Relaxed structures from a DFT study of a free-standing 0.75 nm thick (001) film of TiSi (Pnma); 12 atomic layers, both faces Si/Ti-terminated and cut 1.13 Å above the next Si/Ti layer

They can include metastable forms, forms that only their symmetry keeps from distorting, and reference structures, such as a clean host or a free molecule. Many lattices were held, and may come from another functional.

A bulk crystal (TiSi), relaxed in r2SCAN with the lattice free:
{"group": "Pnma", "cell": {"a": 6.511, "b": 3.633, "c": 4.992}, "sites": [["Si", "4c", 0.044, 0.25, 0.1447], ["Ti", "4c", 0.1759, 0.25, 0.6283]]}

A bulk crystal (TiSi), relaxed in PBEsol with the lattice free:
{"group": "Pnma", "cell": {"a": 6.458, "b": 3.621, "c": 4.967}, "sites": [["Si", "4c", 0.0442, 0.25, 0.1463], ["Ti", "4c", 0.176, 0.25, 0.6292]]}

A bulk crystal (TiSi), relaxed in RPBE with the lattice free:
{"group": "Pnma", "cell": {"a": 6.585, "b": 3.668, "c": 5.041}, "sites": [["Si", "4c", 0.0441, 0.25, 0.3549], ["Ti", "4c", 0.1759, 0.25, 0.8717]]}

A film (6 Si and 6 Ti atoms), relaxed in PBEsol:
12
Lattice="3.633 0 0 0 6.5106 0 0 0 21.2" pbc="T T F"
Si 2.725 3.496 7.609
Ti 0.908 5.172 7.685
Si 2.725 0.308 8.465
Ti 0.908 2.186 8.771
Si 0.908 6.29 10.037
Ti 2.725 4.476 10.079
Ti 2.725 1.221 11.121
Si 0.908 3.035 11.163
Ti 0.908 5.442 12.429
Si 2.725 3.563 12.735
Ti 0.908 1.917 13.515
Si 2.725 0.241 13.591

A film (6 Si and 6 Ti atoms), relaxed in r2SCAN:
12
Lattice="3.633 0 0 0 6.5106 0 0 0 21.2" pbc="T T F"
Si 2.725 3.506 7.58
Ti 0.908 5.183 7.649
Si 2.725 0.299 8.467
Ti 0.908 2.19 8.758
Si 0.908 6.284 10.028
Ti 2.725 4.467 10.075
Ti 2.725 1.212 11.125
Si 0.908 3.028 11.172
Ti 0.908 5.445 12.442
Si 2.725 3.554 12.733
Si 2.725 0.251 13.62
Ti 0.908 1.927 13.551
